Relaxed structures: Pm-3m PaIr3(100) on P-6m2 WC(10-10)

1 cell of PaIr3(100) on 2 of WC(10-10), with [001] along [1-213]; the film is strained by +1.5% and −1.1% in the plane and −0.1% along its normal. The learned potential PET-MAD placed the film on the substrate, for up to three pairs of terminations. DFT then relaxed up to 6 Å on each side of the interface, with the rest of the substrate held and the rest of the film rigid, and the same atoms of each slab alone.

The interface (10 C, 9 Ir, 3 Pa and 10 W atoms), relaxed in r2SCAN+rVV10:
32
Lattice="2.8329 2.9049 0 -2.8329 2.9049 0 0 0 35.84" pbc="T T F"
W -0.002 2.905 6.556
W 2.83 2.905 6.556
C 1.413 1.452 7.283
C 1.413 4.357 7.283
W -0.001 1.452 8.987
W -0.002 4.357 8.987
C -1.421 2.905 9.843
C 1.411 2.905 9.843
W 0 0 11.518
W 0 2.905 11.518
C -1.416 1.453 12.356
C 1.416 1.453 12.356
W 0 1.452 14.03
W 0 4.357 14.03
C -1.416 2.905 14.88
C 1.417 2.905 14.884
W -2.831 2.905 16.552
W -0.001 2.905 16.552
C 1.417 1.482 17.36
C 1.417 4.328 17.36
Ir 0.001 1.452 18.964
Ir 0.001 4.357 18.964
Pa -1.416 2.905 21.038
Ir 1.417 2.905 21.018
Ir 0.001 1.453 23.059
Ir 0.001 4.357 23.059
Pa -1.417 2.903 25.065
Ir 1.419 2.906 25.079
Ir 0.005 1.452 27.117
Ir 0.005 4.358 27.116
Ir 1.42 2.902 29.032
Pa -1.412 2.901 29.21

The strained slab of Pm-3m PaIr3(100) alone (9 Ir and 3 Pa atoms), relaxed in r2SCAN+rVV10:
12
Lattice="2.8329 2.9049 0 -2.8329 2.9049 0 0 0 24" pbc="T T F"
Ir 0.003 1.452 6.983
Ir 0.003 4.354 6.983
Pa -1.415 2.903 8.807
Ir 1.419 2.903 8.906
Ir 0.001 1.451 10.904
Ir 0.001 4.356 10.904
Pa -1.416 2.902 12.899
Ir 1.419 2.905 12.913
Ir 0.006 4.357 14.95
Ir 0.005 1.451 14.951
Ir 1.42 2.901 16.865
Pa -1.412 2.9 17.044

The interface (10 C, 9 Ir, 3 Pa and 10 W atoms), relaxed in r2SCAN+rVV10:
32
Lattice="2.8329 2.9049 0 -2.8329 2.9049 0 0 0 35.84" pbc="T T F"
W -0.002 2.905 6.556
W 2.83 2.905 6.556
C 1.413 1.452 7.283
C 1.413 4.357 7.283
W -0.001 1.452 8.987
W -0.002 4.357 8.987
C -1.421 2.905 9.843
C 1.411 2.905 9.843
W 0 0 11.518
W 0 2.905 11.518
C -1.416 1.453 12.356
C 1.416 1.453 12.356
W 0 1.452 14.032
W 0 4.357 14.026
C -1.416 2.905 14.864
C 1.416 2.905 14.864
W 0 0.019 16.528
W 0 2.885 16.528
C -1.365 1.452 17.327
C 1.365 1.452 17.327
Ir 0 1.452 19.06
Pa 0 4.357 19.328
Ir -1.417 2.905 21.228
Ir 1.416 2.905 21.228
Ir 0 1.453 23.262
Pa 0 4.358 23.308
Ir -1.416 2.906 25.285
Ir 1.416 2.905 25.283
Ir 0.003 1.452 27.288
Pa 0.002 4.357 27.387
Ir -1.404 2.905 29.212
Ir 1.424 2.903 29.212

The strained slab of Pm-3m PaIr3(100) alone (9 Ir and 3 Pa atoms), relaxed in r2SCAN+rVV10:
12
Lattice="2.8329 2.9049 0 -2.8329 2.9049 0 0 0 24" pbc="T T F"
Pa 0.005 4.37 6.988
Ir 0.005 1.466 7.211
Ir -1.412 2.918 9.096
Ir 1.421 2.918 9.096
Ir 0.005 1.466 11.118
Pa 0.005 4.371 11.106
Ir -1.411 2.92 13.113
Ir 1.42 2.918 13.111
Ir 0.008 1.466 15.116
Pa 0.006 4.37 15.216
Ir -1.4 2.918 17.04
Ir 1.428 2.916 17.04
